Relaxed structures from a DFT study of the etch step (*Ge)3GeH + HCl(g) → (*Ge)3GeCl + H2(g) (HCl replacing H) on Ge(111), with one H on each top Ge atom

They can include metastable forms, forms that only their symmetry keeps from distorting, and reference structures, such as a clean host or a free molecule. Many lattices were held, and may come from another functional. Learned potentials proposed many of the starting structures, and made any amorphous part.

A slab (1 Cl, 54 Ge and 19 H atoms), relaxed in r2SCAN+rVV10 with the first 27 atoms held:
74
Lattice="11.9997 0 0 -5.9999 10.3921 0 0 0 25" pbc="T T F"
H 0 0 6
H 4 0 6
H 8 0 6
H -2 3.464 6
H 2 3.464 6
H 6 3.464 6
H -4 6.928 6
H 0 6.928 6
H 4 6.928 6
Ge 0 0 7.541
Ge 4 0 7.541
Ge 8 0 7.541
Ge -2 3.464 7.541
Ge 2 3.464 7.541
Ge 6 3.464 7.541
Ge -4 6.928 7.541
Ge 0 6.928 7.541
Ge 4 6.928 7.541
Ge 0 2.309 8.358
Ge 4 2.309 8.358
Ge 8 2.309 8.358
Ge -2 5.773 8.358
Ge 2 5.773 8.358
Ge 6 5.773 8.358
Ge -4 9.237 8.358
Ge 0 9.237 8.358
Ge 4 9.237 8.358
Ge 0.005 2.309 10.797
Ge 4.005 2.308 10.797
Ge 8.005 2.309 10.797
Ge -1.995 5.772 10.797
Ge 2.004 5.771 10.797
Ge 6.007 5.771 10.797
Ge -3.994 9.237 10.796
Ge 0.004 9.238 10.793
Ge 4.006 9.238 10.796
Ge 2.005 1.153 11.617
Ge 6.006 1.152 11.615
Ge 10.006 1.154 11.618
Ge 0.005 4.617 11.618
Ge 4.007 4.617 11.616
Ge 8.007 4.617 11.62
Ge -1.992 8.081 11.614
Ge 2.005 8.082 11.607
Ge 6.007 8.081 11.614
Ge 1.991 8.089 14.049
Ge 2.004 1.153 14.061
Ge 6.002 1.154 14.056
Ge 10.003 1.157 14.061
Ge 0.001 4.618 14.062
Ge 4.005 4.608 14.061
Ge 8.003 4.62 14.063
Ge -1.997 8.084 14.055
Ge 6.012 8.087 14.059
Ge 0.003 0.002 14.848
Ge 8.004 0.002 14.844
Ge 2.002 3.462 14.846
Ge 6.008 3.459 14.848
Ge -3.99 6.928 14.847
Ge 0.001 6.927 14.845
Ge 3.998 6.931 14.801
Ge -1.994 10.39 14.846
Ge -1.997 3.464 14.85
H 6.005 3.445 16.395
H -1.994 3.463 16.4
H 2.006 3.463 16.396
H -3.977 6.94 16.394
H 0.008 6.933 16.395
H 3.96 6.956 16.357
H -5.996 10.388 16.398
H -1.992 10.387 16.396
H 2.004 10.385 16.394
H 5.07 6.331 17.551
Cl 5.841 5.884 18.484

A slab (1 Cl, 54 Ge and 19 H atoms), relaxed in r2SCAN+rVV10 with the first 27 atoms held:
74
Lattice="11.9997 0 0 -5.9999 10.3921 0 0 0 25" pbc="T T F"
H 0 0 6
H 4 0 6
H 8 0 6
H -2 3.464 6
H 2 3.464 6
H 6 3.464 6
H -4 6.928 6
H 0 6.928 6
H 4 6.928 6
Ge 0 0 7.541
Ge 4 0 7.541
Ge 8 0 7.541
Ge -2 3.464 7.541
Ge 2 3.464 7.541
Ge 6 3.464 7.541
Ge -4 6.928 7.541
Ge 0 6.928 7.541
Ge 4 6.928 7.541
Ge 0 2.309 8.358
Ge 4 2.309 8.358
Ge 8 2.309 8.358
Ge -2 5.773 8.358
Ge 2 5.773 8.358
Ge 6 5.773 8.358
Ge -4 9.237 8.358
Ge 0 9.237 8.358
Ge 4 9.237 8.358
Ge 0.013 2.308 10.796
Ge 4.014 2.306 10.794
Ge 8.012 2.308 10.797
Ge -1.989 5.774 10.797
Ge 2.011 5.772 10.796
Ge 6.012 5.775 10.797
Ge -3.988 9.24 10.793
Ge 0.006 9.24 10.795
Ge 4.009 9.238 10.797
Ge 2.015 1.155 11.616
Ge 6.014 1.154 11.62
Ge 10.013 1.153 11.616
Ge 0.013 4.617 11.615
Ge 4.013 4.616 11.61
Ge 8.012 4.618 11.616
Ge -1.99 8.082 11.616
Ge 2.007 8.082 11.61
Ge 6.013 8.084 11.612
Ge 2.003 1.149 14.059
Ge 6.002 1.147 14.063
Ge 10.001 1.146 14.059
Ge 0.003 4.611 14.058
Ge 4.003 4.586 14.057
Ge 8.001 4.611 14.058
Ge -2 8.076 14.06
Ge 1.977 8.087 14.056
Ge 6.024 8.09 14.058
Ge 10.003 3.455 14.841
Ge 4.003 6.92 14.764
Ge -1.998 10.384 14.848
Ge 0.002 0 14.852
Ge 1.998 3.454 14.853
Ge 6.009 3.453 14.853
Ge -3.993 6.915 14.853
Ge -0.006 6.915 14.852
Ge 2.003 10.389 14.851
H 6.008 3.447 16.401
H 2.005 3.451 16.401
H 10.004 3.454 16.39
H -3.992 6.918 16.401
H -0.003 6.917 16.4
H -5.991 10.389 16.4
H -1.999 10.384 16.397
H 2.003 10.386 16.398
Cl 4.006 6.922 16.967
H 1.693 8.389 18.637
H 1.169 8.739 19.035

A slab (1 Cl, 54 Ge and 19 H atoms), relaxed in r2SCAN+rVV10 with the first 27 atoms held:
74
Lattice="11.9997 0 0 -5.9999 10.3921 0 0 0 25" pbc="T T F"
H 0 0 6
H 4 0 6
H 8 0 6
H -2 3.464 6
H 2 3.464 6
H 6 3.464 6
H -4 6.928 6
H 0 6.928 6
H 4 6.928 6
Ge 0 0 7.541
Ge 4 0 7.541
Ge 8 0 7.541
Ge -2 3.464 7.541
Ge 2 3.464 7.541
Ge 6 3.464 7.541
Ge -4 6.928 7.541
Ge 0 6.928 7.541
Ge 4 6.928 7.541
Ge 0 2.309 8.358
Ge 4 2.309 8.358
Ge 8 2.309 8.358
Ge -2 5.773 8.358
Ge 2 5.773 8.358
Ge 6 5.773 8.358
Ge -4 9.237 8.358
Ge 0 9.237 8.358
Ge 4 9.237 8.358
Ge -0.004 2.309 10.797
Ge 3.998 2.309 10.793
Ge 7.996 2.309 10.796
Ge -2.004 5.772 10.797
Ge 1.995 5.772 10.797
Ge 5.997 5.773 10.796
Ge -4.004 9.237 10.796
Ge -0.005 9.238 10.797
Ge 3.996 9.238 10.797
Ge 1.999 1.154 11.611
Ge 5.997 1.155 11.615
Ge 9.997 1.154 11.618
Ge -0.003 4.617 11.619
Ge 3.998 4.617 11.611
Ge 7.998 4.617 11.619
Ge -2.003 8.081 11.616
Ge 1.997 8.082 11.613
Ge 5.997 8.082 11.615
Ge 2.007 1.152 14.053
Ge 6.004 1.151 14.058
Ge 10.006 1.151 14.062
Ge 0.004 4.614 14.062
Ge 4.007 4.604 14.053
Ge 8.007 4.614 14.063
Ge -1.995 8.082 14.059
Ge 1.998 8.086 14.058
Ge 6.013 8.087 14.059
Ge 0.011 0.003 14.846
Ge 8.004 0.001 14.847
Ge 2.005 3.459 14.844
Ge 6.009 3.458 14.847
Ge -3.992 6.923 14.845
Ge 0.005 6.923 14.843
Ge 4.007 6.92 14.806
Ge -1.994 10.39 14.846
Ge -1.993 3.458 14.851
H 0.032 0.005 16.393
H 7.995 0.002 16.394
H -1.988 3.458 16.4
H 2.017 3.458 16.394
H 6.007 3.459 16.397
H -3.99 6.923 16.395
H 0.013 6.924 16.393
H 4.01 6.875 16.36
H -1.991 10.39 16.395
H 4.023 8.213 17.553
Cl 4.028 9.121 18.468

A slab (1 Cl, 54 Ge and 19 H atoms), relaxed in r2SCAN+rVV10 with the first 27 atoms held:
74
Lattice="11.9997 0 0 -5.9999 10.3921 0 0 0 25" pbc="T T F"
H 0 0 6
H 4 0 6
H 8 0 6
H -2 3.464 6
H 2 3.464 6
H 6 3.464 6
H -4 6.928 6
H 0 6.928 6
H 4 6.928 6
Ge 0 0 7.541
Ge 4 0 7.541
Ge 8 0 7.541
Ge -2 3.464 7.541
Ge 2 3.464 7.541
Ge 6 3.464 7.541
Ge -4 6.928 7.541
Ge 0 6.928 7.541
Ge 4 6.928 7.541
Ge 0 2.309 8.358
Ge 4 2.309 8.358
Ge 8 2.309 8.358
Ge -2 5.773 8.358
Ge 2 5.773 8.358
Ge 6 5.773 8.358
Ge -4 9.237 8.358
Ge 0 9.237 8.358
Ge 4 9.237 8.358
Ge 0.012 2.305 10.796
Ge 4.012 2.305 10.796
Ge 8.012 2.305 10.797
Ge -1.985 5.768 10.797
Ge 2.013 5.77 10.798
Ge 6.016 5.766 10.797
Ge -3.984 9.233 10.792
Ge 0.014 9.234 10.797
Ge 4.013 9.234 10.797
Ge 2.013 1.148 11.611
Ge 6.013 1.151 11.618
Ge 10.013 1.15 11.617
Ge 0.015 4.613 11.618
Ge 4.015 4.614 11.615
Ge 8.017 4.612 11.621
Ge -1.985 8.077 11.613
Ge 2.014 8.079 11.618
Ge 6.017 8.078 11.606
Ge 6.018 8.087 14.047
Ge 2.01 1.149 14.051
Ge 6.007 1.15 14.063
Ge 10.007 1.152 14.061
Ge 0.008 4.613 14.062
Ge 4.006 4.605 14.06
Ge 8.008 4.612 14.065
Ge -1.993 8.078 14.055
Ge 1.997 8.082 14.063
Ge 0.01 -0.001 14.842
Ge 2.005 3.452 14.844
Ge -3.991 6.922 14.841
Ge 0.001 6.921 14.847
Ge 4.014 6.927 14.804
Ge -1.993 10.385 14.844
Ge -1.99 3.459 14.851
Ge 6.009 3.458 14.852
Ge 2.009 10.39 14.851
H 2.01 3.435 16.391
H -1.988 3.456 16.401
H 6.005 3.459 16.402
H -3.996 6.929 16.391
H -0.01 6.931 16.394
H 4.054 6.951 16.359
H -5.985 10.383 16.392
H -1.996 10.384 16.394
H 2.012 10.386 16.401
H 2.916 6.325 17.542
Cl 2.142 5.865 18.465

A slab (1 Cl, 54 Ge and 17 H atoms), relaxed in r2SCAN+rVV10 with the first 27 atoms held:
72
Lattice="11.9997 0 0 -5.9999 10.3921 0 0 0 25" pbc="T T F"
H 0 0 6
H 4 0 6
H 8 0 6
H -2 3.464 6
H 2 3.464 6
H 6 3.464 6
H -4 6.928 6
H 0 6.928 6
H 4 6.928 6
Ge 0 0 7.541
Ge 4 0 7.541
Ge 8 0 7.541
Ge -2 3.464 7.541
Ge 2 3.464 7.541
Ge 6 3.464 7.541
Ge -4 6.928 7.541
Ge 0 6.928 7.541
Ge 4 6.928 7.541
Ge 0 2.309 8.358
Ge 4 2.309 8.358
Ge 8 2.309 8.358
Ge -2 5.773 8.358
Ge 2 5.773 8.358
Ge 6 5.773 8.358
Ge -4 9.237 8.358
Ge 0 9.237 8.358
Ge 4 9.237 8.358
Ge 0 2.31 10.797
Ge 4.001 2.305 10.794
Ge 8 2.309 10.797
Ge -2.001 5.773 10.797
Ge 1.998 5.773 10.796
Ge 6.003 5.77 10.797
Ge -3.997 9.239 10.795
Ge -0.001 9.238 10.795
Ge 3.999 9.236 10.796
Ge 2.001 1.155 11.617
Ge 6.003 1.154 11.617
Ge 10 1.153 11.616
Ge 0.001 4.619 11.618
Ge 4 4.615 11.608
Ge 8.002 4.618 11.622
Ge -1.998 8.081 11.618
Ge 2 8.082 11.614
Ge 6.004 8.081 11.608
Ge 2.004 1.157 14.062
Ge 6.004 1.156 14.06
Ge 10.003 1.156 14.06
Ge 0.005 4.62 14.062
Ge 4.004 4.594 14.053
Ge 8.004 4.621 14.066
Ge -1.994 8.084 14.063
Ge 1.984 8.096 14.059
Ge 6.025 8.096 14.054
Ge 4.005 0.001 14.846
Ge -1.994 3.464 14.847
Ge 4.007 6.927 14.765
Ge 0.004 0.007 14.852
Ge 8.006 0.007 14.852
Ge 2.001 3.463 14.854
Ge 6.01 3.462 14.852
Ge -3.991 6.928 14.857
Ge 0.002 6.925 14.857
H 0.008 0 16.4
H 4.011 0 16.395
H 8.004 0.002 16.401
H -1.988 3.46 16.396
H 2.01 3.46 16.402
H 6.004 3.456 16.4
H -3.991 6.932 16.404
H 0.006 6.928 16.404
Cl 4.017 6.917 16.966
